Relaxed structures: InAs/In0.375Al0.625As0.875Sb0.125 on InAs(001)

Each layer is strained to the substrate's lattice, and an alloy is one quasirandom cell.

A superlattice of the two layers (Al15As46In33Sb2), relaxed in r2SCAN:
96
Lattice="8.6069 0 0 0 8.6069 0 0 0 35.2234" pbc="T T T"
In 0.004 0.009 0.665
In 4.294 0.01 0.708
In 0.004 4.295 0.702
In 4.295 4.295 0.712
As 2.138 0.007 2.224
As 6.464 0.006 2.211
As 2.146 4.298 2.239
As 6.456 4.299 2.225
In 6.458 6.459 3.743
In 2.147 2.149 3.763
In 6.458 2.149 3.754
In 2.146 6.459 3.752
As 4.305 2.151 5.282
As 8.604 2.152 5.289
As 4.304 6.457 5.275
As 8.603 6.456 5.281
In 4.303 4.306 6.81
In 8.606 4.306 6.813
In 4.303 8.606 6.81
In 8.606 8.606 6.812
As 2.151 0 8.339
As 6.455 0 8.338
As 2.15 4.304 8.343
As 6.456 4.305 8.342
In 2.149 2.149 9.871
In 6.458 2.149 9.868
In 2.149 6.458 9.871
In 6.458 6.459 9.868
As 4.305 2.149 11.391
As 8.605 2.142 11.407
As 4.305 6.459 11.391
As 8.605 6.466 11.405
In 4.307 -0.001 12.922
In 4.308 4.305 12.91
In 8.604 4.305 12.918
In 8.605 8.606 12.958
As 2.156 4.305 14.43
As 6.453 4.305 14.444
As 2.172 8.605 14.468
As 6.437 8.605 14.481
In 2.176 2.169 15.971
In 6.435 2.168 15.99
In 2.176 6.438 15.978
In 6.435 6.439 15.997
As 0.012 2.149 17.465
As 4.295 2.248 17.55
As 0.012 6.458 17.479
As 4.295 6.358 17.563
In 0.018 0.007 18.993
In 4.292 0.006 18.986
In 0.017 4.297 18.984
Al 4.297 4.296 18.958
As 2.274 4.292 20.429
As 6.344 4.293 20.373
As 6.457 0.012 20.495
As 2.158 0.013 20.556
Al 6.429 2.183 21.735
Al 6.429 6.426 21.688
Al 2.191 2.186 21.813
Al 2.191 6.424 21.764
As 8.573 2.256 23.033
As 8.576 6.348 22.958
As 4.353 2.153 23.146
As 4.35 6.454 23.071
Al 4.415 4.336 24.428
Al 8.494 4.336 24.406
Al 4.417 8.573 24.433
In 8.519 8.574 24.439
Sb 2.146 4.396 25.83
As 6.456 4.405 25.842
Sb 2.26 8.521 25.959
As 6.349 8.507 25.958
In 6.415 2.188 27.345
Al 6.42 6.419 27.336
In 2.184 2.2 27.513
Al 2.177 6.41 27.521
As 8.562 6.447 28.691
As 4.344 6.329 28.813
As 8.558 2.15 28.875
As 4.348 2.265 28.997
Al 4.33 4.339 30.342
In 8.574 4.346 30.314
In 4.328 8.559 30.31
In 8.575 8.555 30.306
As 2.241 4.328 31.732
As 6.357 4.33 31.792
As 2.148 8.586 31.81
As 6.452 8.586 31.87
Al 2.165 2.17 33.05
Al 6.437 2.17 33.087
Al 2.166 6.44 33.094
Al 6.437 6.441 33.134
As 0.006 2.172 34.34
As 4.292 2.153 34.378
As 0.007 6.436 34.374
As 4.291 6.455 34.414
